Computed properties of Ag2HgSiO4 (Pmn21)

This crystal was modelled from Ag2HgSiS4 (Pmn21; itself a constructed crystal) by replacing S by O.

How was it computed?
r2SCAN: meta-GGA DFT (our DFT code), gave the structure
HSE06: hybrid DFT (VASP), at the r2SCAN geometry
PBEsol: plane-wave DFT (our DFT code), relaxed for itself

Computing times, on virtual CPUs of a shared AMD EPYC server
Method | k-points | One run
r2SCAN (our DFT code) | 4×5×5 | 1.9 min on 1 CPU
PBEsol (our DFT code) | 4×5×5 | 76 s on 1 CPU
r2SCAN+D3(BJ) (VASP) | 4×5×5 | not given
TASK (VASP) | 4×5×5 | not given
LC-ωPBE (VASP) | 3×3×3 | not given
HSE06 (VASP) | 3×3×3 | not given
One run is the wall time to compute the 16-atom cell from scratch, at fixed geometry with those k-points, plus any analysis of its bands, orbitals and charges, which differs between methods.

Spin-orbit coupling is left out of the properties listed below, though the crystal holds Hg.

Where are the atoms?
The crystal is orthorhombic (Pmn21). Its primitive cell in POSCAR format:
Ag2HgSiO4
1.0
6.4697 0 0
0 6.4209 0
0 0 5.5022
Si O Ag Hg
2 8 4 2
Direct
0 0.3404 0.0039
0.5 0.6596 0.5039
0 0.5858 0.0852
0.5 0.4142 0.5852
0 0.3217 0.7076
0.5 0.6783 0.2076
0.2056 0.2237 0.1151
0.2944 0.7763 0.6151
0.7944 0.2237 0.1151
0.7056 0.7763 0.6151
0.2315 0.8814 0.0343
0.2685 0.1186 0.5343
0.7685 0.8814 0.0343
0.7315 0.1186 0.5343
0 0.6177 0.4913
0.5 0.3823 0.9913

What does the calculation predict?
Method | Band gap (eV) | Formation energy (eV/atom) | Volume per atom (Å³) | Highest TO phonon at Γ (cm⁻¹)
r2SCAN | 0.29 | −1.228 | 14.29 | 883
HSE06 | 1.34 | n/a | n/a | n/a
PBEsol | 0.00 | −1.092 | 14.01 | 851

LC-ωPBE typically makes a semiconductor's gap 4.5 eV too wide. The hybrid LC-ωPBE in the program VASP disagrees on the band gap, giving 6.67 eV.

What is known of its stability?
At 0 K, r2SCAN finds no imaginary vibration at the zone centre, though PBEsol finds it unstable, with imaginary vibration at the zone centre (down to 35i cm⁻¹).